Relaxed structures: Fm-3m NaCl(100) on Pm-3m Rb3AuO(100)

4 cells of NaCl(100) on 2 of Rb3AuO(100), with [001] along [001]; the film is strained by −1.6% and −1.6% in the plane and +0.9% along its normal. The learned potential PET-MAD placed the film on the substrate, for up to three pairs of terminations. DFT then relaxed up to 6 Å on each side of the interface, with the rest of the substrate held and the rest of the film rigid, and the same atoms of each slab alone.

The interface (10 Au, 28 Cl, 28 Na, 10 O and 30 Rb atoms), relaxed in r2SCAN+rVV10:
106
Lattice="0 5.4624 0 -10.9247 0 0 0 0 60.48" pbc="T T F"
Rb -3.391 0.001 6.647
O -2.638 2.723 6.969
Rb -0.211 2.739 7.14
Au -10.708 0.009 9.5
Rb -3.408 2.73 9.493
Rb -7.949 2.737 9.559
Au -5.611 0.006 9.904
Rb -0.016 2.733 12.014
Rb -2.603 0.003 12.099
O -8.174 2.737 12.112
O -2.736 2.735 12.175
Rb -8.262 0.005 12.296
Rb -5.45 2.731 12.478
Au -5.462 0 14.917
Au 0 0 14.917
Rb -8.194 2.731 14.917
Rb -2.731 2.731 14.917
Rb -8.194 0 17.648
Rb -2.731 0 17.648
O -8.194 2.731 17.648
Rb -5.462 2.731 17.648
O -2.731 2.731 17.648
Rb 0 2.731 17.648
Au -5.462 0 20.379
Au 0 0 20.379
Rb -8.194 2.731 20.379
Rb -2.731 2.731 20.379
Rb -8.194 0 23.11
Rb -2.731 0 23.11
O -8.194 2.731 23.11
Rb -5.462 2.731 23.11
O -2.731 2.731 23.11
Rb 0 2.731 23.11
Au -5.462 0 25.842
Au 0 0 25.842
Rb -8.194 2.731 25.842
Rb -2.731 2.731 25.842
Rb -10.892 2.733 28.313
Rb -2.798 0.005 28.474
Rb -8.072 0.008 28.637
O -8.174 2.74 28.564
O -2.692 2.736 28.651
Rb -5.467 2.738 28.756
Au -0.074 0.01 30.784
Au -5.306 0.016 31.193
Rb -2.441 2.735 31.217
Rb -8.727 2.748 31.291
Rb -5.573 2.758 33.653
Rb -8.844 0.029 33.782
O -8.045 2.765 33.859
Na -8.332 2.775 36.078
Cl -2.891 0.056 36.81
Cl -0.148 2.787 36.827
Cl -8.331 0.049 36.927
Cl -5.525 2.785 36.888
Na -5.631 0.054 37.144
Na -0.14 0.056 37.112
Na -2.818 2.788 37.084
Na -8.326 0.056 39.747
Na -0.069 2.789 39.731
Cl -5.571 0.057 39.811
Na -2.861 0.058 39.784
Cl -0.152 0.057 39.794
Cl -8.311 2.787 39.786
Na -5.627 2.788 39.772
Cl -2.85 2.789 39.779
Cl -8.317 0.057 42.581
Na -5.586 0.057 42.581
Cl -2.854 0.057 42.581
Na -0.123 0.057 42.581
Na -8.317 2.788 42.581
Cl -5.586 2.788 42.581
Na -2.854 2.788 42.581
Cl -0.123 2.788 42.581
Na -8.317 0.057 45.381
Cl -5.586 0.057 45.381
Na -2.854 0.057 45.381
Cl -0.123 0.057 45.381
Cl -8.317 2.788 45.381
Na -5.586 2.788 45.381
Cl -2.854 2.788 45.381
Na -0.123 2.788 45.381
Cl -8.317 0.057 48.18
Na -5.586 0.057 48.18
Cl -2.854 0.057 48.18
Na -0.123 0.057 48.18
Na -8.317 2.788 48.18
Cl -5.586 2.788 48.18
Na -2.854 2.788 48.18
Cl -0.123 2.788 48.18
Na -8.305 0.064 50.996
Cl -5.58 0.059 50.965
Na -2.843 0.064 50.996
Cl -0.118 0.059 50.965
Cl -8.312 2.79 50.965
Na -5.574 2.795 50.996
Cl -2.849 2.79 50.965
Na -0.112 2.795 50.996
Na -5.58 0.06 53.72
Na -0.118 0.06 53.72
Na -8.312 2.791 53.72
Na -2.849 2.791 53.72
Cl -8.312 0.058 53.832
Cl -2.849 0.058 53.832
Cl -5.581 2.789 53.832
Cl -0.118 2.789 53.832

The strained slab of Fm-3m NaCl(100) alone (28 Cl and 28 Na atoms), relaxed in r2SCAN+rVV10:
56
Lattice="0 5.4624 0 -10.9247 0 0 0 0 30.24" pbc="T T F"
Cl -8.31 0.067 6.675
Cl -2.846 0.066 6.675
Cl -5.577 2.797 6.675
Cl -0.117 2.796 6.671
Na -5.578 0.067 6.79
Na -0.117 0.066 6.789
Na -8.309 2.799 6.79
Na -2.848 2.798 6.788
Na -8.31 0.066 9.504
Cl -5.581 0.064 9.534
Na -2.85 0.066 9.497
Cl -0.117 0.062 9.536
Cl -8.312 2.797 9.533
Na -5.581 2.796 9.495
Cl -2.849 2.795 9.533
Na -0.118 2.794 9.492
Cl -8.316 0.063 12.318
Na -5.585 0.063 12.318
Cl -2.854 0.063 12.318
Na -0.123 0.063 12.318
Na -8.316 2.795 12.318
Cl -5.585 2.795 12.318
Na -2.854 2.795 12.318
Cl -0.123 2.795 12.318
Na -8.316 0.063 15.118
Cl -5.585 0.063 15.118
Na -2.854 0.063 15.118
Cl -0.123 0.063 15.118
Cl -8.316 2.795 15.118
Na -5.585 2.795 15.118
Cl -2.854 2.795 15.118
Na -0.123 2.795 15.118
Cl -8.316 0.063 17.917
Na -5.585 0.063 17.917
Cl -2.854 0.063 17.917
Na -0.123 0.063 17.917
Na -8.316 2.795 17.917
Cl -5.585 2.795 17.917
Na -2.854 2.795 17.917
Cl -0.123 2.795 17.917
Na -8.305 0.07 20.733
Cl -5.58 0.065 20.703
Na -2.842 0.07 20.733
Cl -0.118 0.065 20.703
Cl -8.311 2.796 20.703
Na -5.574 2.801 20.733
Cl -2.849 2.796 20.703
Na -0.111 2.801 20.733
Na -5.58 0.066 23.457
Na -0.118 0.066 23.457
Na -8.311 2.797 23.457
Na -2.849 2.797 23.457
Cl -8.311 0.065 23.569
Cl -2.849 0.065 23.569
Cl -5.58 2.796 23.569
Cl -0.118 2.796 23.569

The interface (10 Au, 28 Cl, 28 Na, 10 O and 30 Rb atoms), relaxed in r2SCAN+rVV10:
106
Lattice="0 5.4624 0 -10.9247 0 0 0 0 60.48" pbc="T T F"
Rb -2.729 2.735 7.069
Au -0.621 0.004 7.251
Rb -8.287 0.006 8.964
Rb -10.872 2.735 9.528
O -2.958 2.733 9.608
O -8.184 2.733 9.725
Rb -2.685 0.002 10.006
Rb -5.586 2.727 10.324
Au -0.092 0.003 12.445
Rb -8.446 2.731 12.413
Rb -2.633 2.733 12.476
Au -5.392 0.002 12.599
Rb -8.194 0 15.163
Rb -2.731 0 15.163
O -8.194 2.731 15.163
Rb -5.462 2.731 15.163
O -2.731 2.731 15.163
Rb 0 2.731 15.163
Au -5.462 0 17.894
Au 0 0 17.894
Rb -8.194 2.731 17.894
Rb -2.731 2.731 17.894
Rb -8.194 0 20.626
Rb -2.731 0 20.626
O -8.194 2.731 20.626
Rb -5.462 2.731 20.626
O -2.731 2.731 20.626
Rb 0 2.731 20.626
Au -5.462 0 23.357
Au 0 0 23.357
Rb -8.194 2.731 23.357
Rb -2.731 2.731 23.357
Rb -8.194 0 26.088
Rb -2.731 0 26.088
O -8.194 2.731 26.088
Rb -5.462 2.731 26.088
O -2.731 2.731 26.088
Rb 0 2.731 26.088
Au -10.902 0.015 28.728
Au -5.497 5.442 28.719
Rb -8.349 2.72 28.769
Rb -2.517 2.748 28.844
Rb -8.182 5.431 31.046
Rb -5.374 2.686 31.287
O -8.381 2.72 31.528
O -2.713 2.699 31.512
Rb -0.144 2.449 31.957
Rb -2.894 5.396 32.038
Au -5.867 5.442 33.51
Rb -7.811 2.726 33.971
Cl -0.034 2.579 36.228
Na -2.888 2.592 36.342
Na -5.55 5.331 36.437
Cl -2.789 5.323 36.443
Cl -5.624 2.6 36.634
Cl -8.347 5.304 36.574
Na -0.119 5.309 36.598
Na -8.316 2.564 36.938
Cl -2.816 2.587 39.293
Na -2.858 5.318 39.29
Cl -0.104 5.315 39.347
Na -5.539 2.59 39.383
Na -0.141 2.583 39.364
Na -8.284 5.311 39.407
Cl -5.575 5.321 39.362
Cl -8.333 2.581 39.509
Na -8.304 2.584 42.183
Cl -5.573 2.584 42.183
Na -2.842 2.584 42.183
Cl -0.111 2.584 42.183
Cl -8.304 5.316 42.183
Na -5.573 5.316 42.183
Cl -2.842 5.316 42.183
Na -0.111 5.316 42.183
Cl -8.304 2.584 44.982
Na -5.573 2.584 44.982
Cl -2.842 2.584 44.982
Na -0.111 2.584 44.982
Na -8.304 5.316 44.982
Cl -5.573 5.316 44.982
Na -2.842 5.316 44.982
Cl -0.111 5.316 44.982
Na -8.304 2.584 47.782
Cl -5.573 2.584 47.782
Na -2.842 2.584 47.782
Cl -0.111 2.584 47.782
Cl -8.304 5.316 47.782
Na -5.573 5.316 47.782
Cl -2.842 5.316 47.782
Na -0.111 5.316 47.782
Cl -8.299 2.586 50.567
Na -5.561 2.591 50.598
Cl -2.837 2.586 50.567
Na -0.099 2.591 50.598
Na -8.292 5.322 50.598
Cl -5.568 5.317 50.567
Na -2.83 5.322 50.598
Cl -0.105 5.317 50.567
Na -8.299 2.587 53.322
Na -2.837 2.587 53.322
Na -5.568 5.318 53.322
Na -0.105 5.318 53.322
Cl -5.568 2.585 53.434
Cl -0.105 2.585 53.434
Cl -8.299 5.316 53.434
Cl -2.837 5.316 53.434
